Relaxed structures: P63/mcm Ti5Si3(10-10) on C2/m As2Te3(001)

4 cells of Ti5Si3(10-10) on 5 of As2Te3(001), with [1-21-6] along [1-50]; the film is strained by −1.5% and −1.5% in the plane and +1.1% along its normal. The learned potential PET-MAD placed the film on the substrate, for up to three pairs of terminations. DFT then relaxed up to 6 Å on each side of the interface, with the rest of the substrate held and the rest of the film rigid, and the same atoms of each slab alone.

The strained slab of P63/mcm Ti5Si3(10-10) alone (48 Si and 80 Ti atoms), relaxed in r2SCAN+rVV10:
128
Lattice="-10.0541 -7.3267 0 10.0541 -7.3267 0 0 0 25.6" pbc="T T F"
Si -2.873 -12.258 7.008
Si 2.154 -12.258 7.008
Si -5.386 -7.803 7.009
Si -0.359 -7.803 7.009
Si 4.668 -7.803 7.009
Si -2.873 -4.932 7.008
Si 2.154 -4.932 7.008
Si -0.359 -0.476 7.009
Ti -4.129 -10.031 7.384
Ti -1.616 -10.031 7.384
Ti 0.898 -10.031 7.384
Ti 3.411 -10.031 7.383
Ti 5.925 -10.031 7.385
Ti -1.616 -2.704 7.383
Ti 0.898 -2.704 7.384
Ti 3.411 -2.704 7.384
Ti -0.359 -12.756 7.891
Ti -7.899 -7.306 7.891
Ti -2.872 -7.305 7.891
Ti 2.155 -7.305 7.891
Ti 7.182 -7.305 7.891
Ti -5.386 -5.429 7.891
Ti -0.359 -5.429 7.891
Ti 4.668 -5.429 7.891
Si -0.36 -10.821 9.532
Si 4.667 -10.821 9.532
Si -2.872 -9.241 9.532
Si 2.155 -9.241 9.532
Si 7.182 -9.241 9.532
Si -0.36 -3.494 9.532
Si 4.667 -3.494 9.532
Si 2.155 -1.914 9.532
Ti -2.873 -11.918 9.579
Ti 2.154 -11.919 9.579
Ti -5.386 -8.143 9.58
Ti -0.359 -8.143 9.58
Ti 4.668 -8.143 9.58
Ti -2.873 -4.592 9.579
Ti 2.154 -4.592 9.579
Ti -0.359 -0.816 9.58
Ti -0.36 -12.767 11.183
Ti -7.898 -7.294 11.182
Ti -2.871 -7.294 11.182
Ti 2.156 -7.294 11.182
Ti 7.183 -7.294 11.182
Ti -5.387 -5.44 11.183
Ti -0.36 -5.44 11.183
Ti 4.667 -5.44 11.183
Ti -4.129 -10.031 11.69
Ti -1.616 -10.03 11.69
Ti 0.898 -10.031 11.69
Ti 3.411 -10.03 11.69
Ti 5.925 -10.031 11.69
Ti -1.616 -2.704 11.69
Ti 0.898 -2.704 11.69
Ti 3.411 -2.704 11.69
Si -2.874 -12.264 12.104
Si 2.153 -12.264 12.104
Si -5.384 -7.798 12.106
Si -0.357 -7.798 12.106
Si 4.67 -7.798 12.106
Si -2.874 -4.937 12.104
Si 2.153 -4.937 12.104
Si -0.356 -0.471 12.106
Si -0.359 -11.461 13.501
Si -7.9 -8.599 13.499
Si -2.873 -8.599 13.499
Si 2.154 -8.599 13.499
Si 7.181 -8.599 13.499
Si -5.386 -4.135 13.501
Si -0.359 -4.135 13.501
Si 4.668 -4.135 13.501
Ti 0.898 -13.693 13.895
Ti -6.643 -6.367 13.895
Ti -4.129 -6.366 13.895
Ti -1.616 -6.367 13.895
Ti 0.898 -6.366 13.895
Ti 3.411 -6.367 13.895
Ti 5.926 -6.366 13.895
Ti 8.438 -6.367 13.895
Ti -2.875 -10.961 14.412
Ti 2.152 -10.961 14.412
Ti -5.387 -9.1 14.412
Ti -0.36 -9.1 14.412
Ti 4.667 -9.1 14.412
Ti -2.875 -3.634 14.412
Ti 2.152 -3.634 14.412
Ti -0.36 -1.773 14.412
Ti -0.359 -11.762 16.009
Ti -7.9 -8.298 16.008
Ti -2.873 -8.298 16.008
Ti 2.154 -8.298 16.008
Ti 7.181 -8.298 16.008
Ti -5.386 -4.436 16.009
Ti -0.359 -4.436 16.009
Ti 4.668 -4.436 16.009
Si 2.153 -12.914 16.055
Si -5.385 -7.147 16.056
Si -0.358 -7.147 16.056
Si 4.669 -7.147 16.056
Si 9.696 -7.147 16.056
Si -2.874 -5.587 16.055
Si 2.153 -5.587 16.055
Si 7.18 -5.587 16.055
Ti -2.871 -10.979 17.724
Ti 2.156 -10.979 17.724
Ti -5.386 -9.078 17.729
Ti -0.359 -9.078 17.729
Ti 4.668 -9.078 17.729
Ti -2.871 -3.653 17.724
Ti 2.156 -3.653 17.724
Ti -0.359 -1.752 17.729
Ti 0.899 -13.69 18.22
Ti -6.647 -6.367 18.216
Ti -4.128 -6.363 18.22
Ti -1.621 -6.367 18.216
Ti 0.899 -6.363 18.22
Ti 3.407 -6.367 18.216
Ti 5.926 -6.363 18.22
Ti 8.434 -6.367 18.216
Si -0.363 -11.473 18.574
Si -7.903 -8.586 18.574
Si -2.876 -8.586 18.574
Si 2.151 -8.586 18.574
Si 7.178 -8.586 18.574
Si -5.39 -4.146 18.574
Si -0.363 -4.146 18.574
Si 4.664 -4.146 18.574
